Crystal record: TaHf2MoCo2 (Fmm2)

This crystal was built from TaNb2MoCo2 (Fmm2; itself a constructed crystal) by replacing Nb by Hf.

Structure relaxed by r2SCAN in a DFT program. Relaxed separately: the hybrid HSE06.

Computing times, on virtual CPUs of a shared AMD EPYC server
Method | k-points | One run
r2SCAN | 10×10×10 | 2.3 min on 1 CPU
r2SCAN+rVV10 | 10×10×10 | 1.7 min on 1 CPU
HSE06 | 8×8×8 | 4.2 min on 8 CPUs
One run is the wall time to compute the 6-atom cell from scratch, at fixed geometry with those k-points, plus any analysis of its bands, orbitals and charges, which differs between methods.

The properties listed below are for a state with no moment on Co. The plasma energy is the unscreened one, from the bands' slopes on the Fermi surface, which was sampled on a fine grid of its own, and not on the k-mesh. It is not the plasmon's energy, which is shifted by transitions between bands. Among metals that have been measured, Drude fits to optical data mostly come within 10% of such values for simple and noble metals. They are up to about 40% lower for transition metals and their compounds, and lower still for strongly correlated ones. The mean over directions is a root mean square. Spin-orbit coupling can matter with Hf and Ta: in tests on metals with 5d elements, it lowered the plasma energy by 5% typically and 17% at most. The resistivity is only the part that phonons cause in a perfect, ordered crystal, by the Boltzmann equation with harmonic phonons and no thermal expansion. In tests, half of 74 compounds measured 1.1 to 2 times r2SCAN's value, or 1.2 to 2.1 times PBEsol's, in part from their defects. A quarter measured more, carbides often several times as much, and a few about a third less than was computed. Spin-orbit coupling is left out, and can matter with Hf or Ta: in tests with Ta, W, Re, Ir and Pt, leaving it out put the resistivity 4 to 36% low. With a mean free path under about 3 nm a real metal's resistivity begins to saturate. That is left out, and may be why PBEsol puts titanium's and vanadium's about 25% high. Vanadium's is 60% high in r2SCAN, which makes its coupling too strong. The mean over directions is the inverse of the mean conductivity, and is near a polycrystal's value. HSE06 tends to make a metal's bands too wide and its moments too large, so a GGA is often nearer to measurement.

Property | Method and value
Formation energy (eV/atom) | r2SCAN gives −0.122, HSE06 gives 0.051
Volume per atom (Å³) | r2SCAN gives 15.80, HSE06 gives 15.76
Resistivity from phonons at 300 K (mean over directions), in μΩ cm | r2SCAN gives 136.1
Drude plasma energy (mean over directions), in eV | r2SCAN gives 2.63

It has no band gap in r2SCAN. It has none in HSE06 either. PBEsol in a DFT program disagrees on the resistivity from phonons at 300 K (mean over directions), giving 88.8 μΩ cm. The machine-learned potential SevenNet-l3i5 disagrees on the formation energy, giving −0.267 eV/atom.

At 0 K, r2SCAN finds no imaginary vibration in a supercell of 384 atoms.

The crystal is orthorhombic (Fmm2). Its primitive cell in extended XYZ format, in Å:
6
Lattice="0 4.3362 4.3128 2.5347 0 4.3128 2.5347 4.3362 0" pbc="T T T"
Co 1.267 2.168 0.787
Co 3.802 6.504 5.1
Hf 2.535 5.77 2.946
Hf 2.535 2.903 2.946
Mo 2.535 4.336 5.888
Ta 2.535 4.336 0.025